Relaxed structures: monolayer antimonene on Mo(111)

The learned potential PET-MAD placed the sheet on the contact. DFT then relaxed the sheet and the contact's outer planes.

The sheet on a slab of the contact (Mo63Sb18), relaxed in r2SCAN+rVV10:
81
Lattice="12.2119 0 0 -6.1059 10.5758 0 0 0 24.9746" pbc="T T F"
Mo 9.595 0.504 7.014
Mo 1.745 2.014 7.014
Mo 6.106 3.525 7.014
Mo -1.745 5.036 7.014
Mo 2.617 6.547 7.014
Mo 6.978 8.058 7.014
Mo -0.872 9.569 7.014
Mo 6.978 1.007 7.72
Mo -0.872 2.518 7.72
Mo 3.489 4.029 7.72
Mo 7.851 5.54 7.72
Mo 0 7.051 7.72
Mo 4.361 8.561 7.72
Mo -3.489 10.072 7.72
Mo 0 0 8.404
Mo 4.361 1.511 8.404
Mo 8.723 3.022 8.404
Mo 0.872 4.532 8.404
Mo 5.234 6.043 8.404
Mo -2.617 7.554 8.404
Mo 1.745 9.065 8.404
Mo 9.595 0.504 9.406
Mo 1.745 2.014 9.406
Mo 6.106 3.525 9.406
Mo -1.745 5.036 9.406
Mo 2.617 6.547 9.406
Mo 6.978 8.058 9.406
Mo -0.872 9.569 9.406
Mo 6.978 1.007 10.264
Mo -0.872 2.518 10.264
Mo 3.489 4.029 10.264
Mo 7.851 5.54 10.264
Mo 0 7.051 10.264
Mo 4.361 8.561 10.264
Mo -3.489 10.072 10.264
Mo 0 0 11.172
Mo 4.361 1.511 11.172
Mo 8.723 3.022 11.172
Mo 0.872 4.532 11.172
Mo 5.234 6.043 11.172
Mo -2.617 7.554 11.172
Mo 1.745 9.065 11.172
Mo 9.595 0.504 12.034
Mo 1.745 2.014 12.034
Mo 6.106 3.525 12.034
Mo -1.745 5.036 12.034
Mo 2.617 6.547 12.034
Mo 6.978 8.058 12.034
Mo -0.872 9.569 12.034
Mo -0.815 2.501 12.89
Mo 3.444 4.036 12.948
Mo 7.801 5.578 12.874
Mo -0.004 7.055 12.92
Mo -3.471 10.066 12.935
Mo 6.974 1.005 12.958
Mo 4.353 8.564 12.974
Mo 1.728 9.059 13.689
Mo -6.091 10.551 13.723
Mo 0.876 4.612 13.791
Mo 5.241 5.977 13.79
Mo 4.325 1.586 13.855
Mo 8.864 2.928 13.932
Mo -2.485 7.591 13.888
Sb 6.273 3.464 14.657
Sb 9.513 0.312 14.766
Sb 2.751 6.691 14.784
Sb 6.718 8.034 14.836
Sb -0.763 9.775 14.806
Sb 9.055 5.317 15.206
Sb 2.269 0.481 15.5
Sb -0.864 3.149 15.575
Sb 2.671 3.433 15.561
Sb -0.371 6.434 15.668
Sb 1.354 8.668 16.539
Sb 11.827 0.481 16.591
Sb 4.773 5.216 16.635
Sb -3.186 8.371 16.567
Sb 5.271 2.039 16.93
Sb 8.239 2.324 16.898
Sb 8.227 5.15 17.93
Sb -1.18 4.828 18.033

The sheet on a slab of the contact (Mo70Sb18), relaxed in r2SCAN+rVV10:
88
Lattice="12.2119 0 0 -6.1059 10.5758 0 0 0 25.8509" pbc="T T F"
Mo 0 0 7.045
Mo 4.361 1.511 7.045
Mo 8.723 3.022 7.045
Mo 0.872 4.532 7.045
Mo 5.234 6.043 7.045
Mo -2.617 7.554 7.045
Mo 1.745 9.065 7.045
Mo 9.595 0.504 7.719
Mo 1.745 2.014 7.719
Mo 6.106 3.525 7.719
Mo -1.745 5.036 7.719
Mo 2.617 6.547 7.719
Mo 6.978 8.058 7.719
Mo -0.872 9.569 7.719
Mo 6.978 1.007 8.402
Mo -0.872 2.518 8.402
Mo 3.489 4.029 8.402
Mo 7.851 5.54 8.402
Mo 0 7.051 8.402
Mo 4.361 8.561 8.402
Mo -3.489 10.072 8.402
Mo 0 0 9.426
Mo 4.361 1.511 9.426
Mo 8.723 3.022 9.426
Mo 0.872 4.532 9.426
Mo 5.234 6.043 9.426
Mo -2.617 7.554 9.426
Mo 1.745 9.065 9.426
Mo 9.595 0.504 10.262
Mo 1.745 2.014 10.262
Mo 6.106 3.525 10.262
Mo -1.745 5.036 10.262
Mo 2.617 6.547 10.262
Mo 6.978 8.058 10.262
Mo -0.872 9.569 10.262
Mo 6.978 1.007 11.178
Mo -0.872 2.518 11.178
Mo 3.489 4.029 11.178
Mo 7.851 5.54 11.178
Mo 0 7.051 11.178
Mo 4.361 8.561 11.178
Mo -3.489 10.072 11.178
Mo 0 0 12.084
Mo 4.361 1.511 12.084
Mo 8.723 3.022 12.084
Mo 0.872 4.532 12.084
Mo 5.234 6.043 12.084
Mo -2.617 7.554 12.084
Mo 1.745 9.065 12.084
Mo 9.595 0.504 12.911
Mo 1.745 2.014 12.911
Mo 6.106 3.525 12.911
Mo -1.745 5.036 12.911
Mo 2.617 6.547 12.911
Mo 6.978 8.058 12.911
Mo -0.872 9.569 12.911
Mo -0.822 2.518 13.73
Mo 7.786 5.589 13.708
Mo 6.981 0.988 13.8
Mo 3.438 4.029 13.787
Mo -0.011 7.041 13.755
Mo 4.356 8.558 13.826
Mo -3.467 10.073 13.778
Mo 1.741 9.074 14.575
Mo -6.077 10.546 14.595
Mo 4.314 1.578 14.731
Mo 0.877 4.601 14.654
Mo 5.23 5.983 14.677
Mo 8.871 2.921 14.812
Mo -2.457 7.609 14.763
Sb 6.27 3.472 15.524
Sb 9.526 0.318 15.63
Sb 2.75 6.68 15.654
Sb 6.715 8.033 15.696
Sb -0.763 9.769 15.671
Sb 9.046 5.329 16.029
Sb 2.229 0.471 16.357
Sb -0.882 3.154 16.444
Sb 2.678 3.417 16.416
Sb -0.39 6.452 16.515
Sb 1.359 8.621 17.42
Sb 11.783 0.493 17.485
Sb 4.789 5.176 17.53
Sb -3.242 8.366 17.45
Sb 5.293 2.039 17.796
Sb 8.25 2.338 17.757
Sb 8.262 5.178 18.773
Sb -1.142 4.836 18.859
